Relaxed crystal structures

Fe3GaTe2 (P63/mmc), relaxed in r2SCAN+rVV10:
{"group": "P6_3/mmc", "cell": {"a": 4.075, "c": 16.477}, "sites": [["Fe", "2c", "1/3", "2/3", 0.25], ["Fe", "4e", 0, 0, 0.1787], ["Ga", "2d", "1/3", "2/3", 0.75], ["Te", "4f", "1/3", "2/3", 0.094]]}

Sc2Fe3Ga (P63/mmc), relaxed in r2SCAN+rVV10:
{"group": "P6_3/mmc", "cell": {"a": 5.036, "c": 8.189}, "sites": [["Sc", "4f", "1/3", "2/3", 0.0646], ["Ga", "2a", 0, 0, 0], ["Fe", "6h", 0.8267, 0.6534, 0.25]]}

Fe3Pt2Ga (Cmmm), relaxed in r2SCAN+rVV10:
{"group": "Cmmm", "cell": {"a": 3.723, "b": 11.015, "c": 3.937}, "sites": [["Ga", "2a", 0, 0, 0], ["Pt", "4i", 0, 0.3387, 0], ["Fe", "2c", 0.5, 0, 0.5], ["Fe", "4j", 0, 0.1685, 0.5]]}

Fe3PdPt2 (Cmmm), relaxed in r2SCAN+rVV10:
{"group": "Cmmm", "cell": {"a": 3.845, "b": 11.53, "c": 3.7}, "sites": [["Pd", "2a", 0, 0, 0], ["Pt", "4i", 0, 0.3343, 0], ["Fe", "2c", 0.5, 0, 0.5], ["Fe", "4j", 0, 0.1673, 0.5]]}

Fe3Pt2Cu (Cmmm), relaxed in r2SCAN+rVV10:
{"group": "Cmmm", "cell": {"a": 3.879, "b": 11.397, "c": 3.555}, "sites": [["Fe", "2a", 0, 0, 0], ["Pt", "4i", 0, 0.3367, 0], ["Cu", "2c", 0.5, 0, 0.5], ["Fe", "4j", 0, 0.1604, 0.5]]}

Fe3Pt2Ga (Cmmm), relaxed in r2SCAN+rVV10:
{"group": "Cmmm", "cell": {"a": 3.951, "b": 11.203, "c": 3.628}, "sites": [["Fe", "2a", 0, 0, 0], ["Pt", "4i", 0, 0.3357, 0], ["Ga", "2c", 0.5, 0, 0.5], ["Fe", "4j", 0, 0.1629, 0.5]]}

Fe3Pt2Al (Cmmm), relaxed in r2SCAN+rVV10:
{"group": "Cmmm", "cell": {"a": 3.673, "b": 11.074, "c": 3.956}, "sites": [["Al", "2a", 0, 0, 0], ["Pt", "4i", 0, 0.3406, 0], ["Fe", "2c", 0.5, 0, 0.5], ["Fe", "4j", 0, 0.1689, 0.5]]}

Fe3Rh2Ga (P-3m1), relaxed in r2SCAN+rVV10:
{"group": "P-3m1", "cell": {"a": 4.122, "c": 5.218}, "sites": [["Ga", "1a", 0, 0, 0], ["Rh", "2d", "1/3", "2/3", 0.1711], ["Fe", "2d", "1/3", "2/3", 0.6615], ["Fe", "1b", 0, 0, 0.5]]}

Fe3Rh2Ga (P-3m1), relaxed in PBE:
{"group": "P-3m1", "cell": {"a": 4.16, "c": 5.26}, "sites": [["Ga", "1a", 0, 0, 0], ["Rh", "2d", "1/3", "2/3", 0.1709], ["Fe", "2d", "1/3", "2/3", 0.6591], ["Fe", "1b", 0, 0, 0.5]]}

Fe3Rh2Ge (P-3m1), relaxed in r2SCAN+rVV10:
{"group": "P-3m1", "cell": {"a": 4.131, "c": 5.226}, "sites": [["Ge", "1a", 0, 0, 0], ["Rh", "2d", "1/3", "2/3", 0.1637], ["Fe", "2d", "1/3", "2/3", 0.6556], ["Fe", "1b", 0, 0, 0.5]]}

Fe3Pd2Zn (P-3m1), relaxed in PBE:
{"group": "P-3m1", "cell": {"a": 4.182, "c": 5.354}, "sites": [["Zn", "1a", 0, 0, 0], ["Pd", "2d", "1/3", "2/3", 0.1668], ["Fe", "2d", "1/3", "2/3", 0.6538], ["Fe", "1b", 0, 0, 0.5]]}

Fe3Rh2Sn (P-3m1), relaxed in r2SCAN+rVV10:
{"group": "P-3m1", "cell": {"a": 4.243, "c": 5.379}, "sites": [["Sn", "1a", 0, 0, 0], ["Rh", "2d", "1/3", "2/3", 0.1839], ["Fe", "2d", "1/3", "2/3", 0.6566], ["Fe", "1b", 0, 0, 0.5]]}
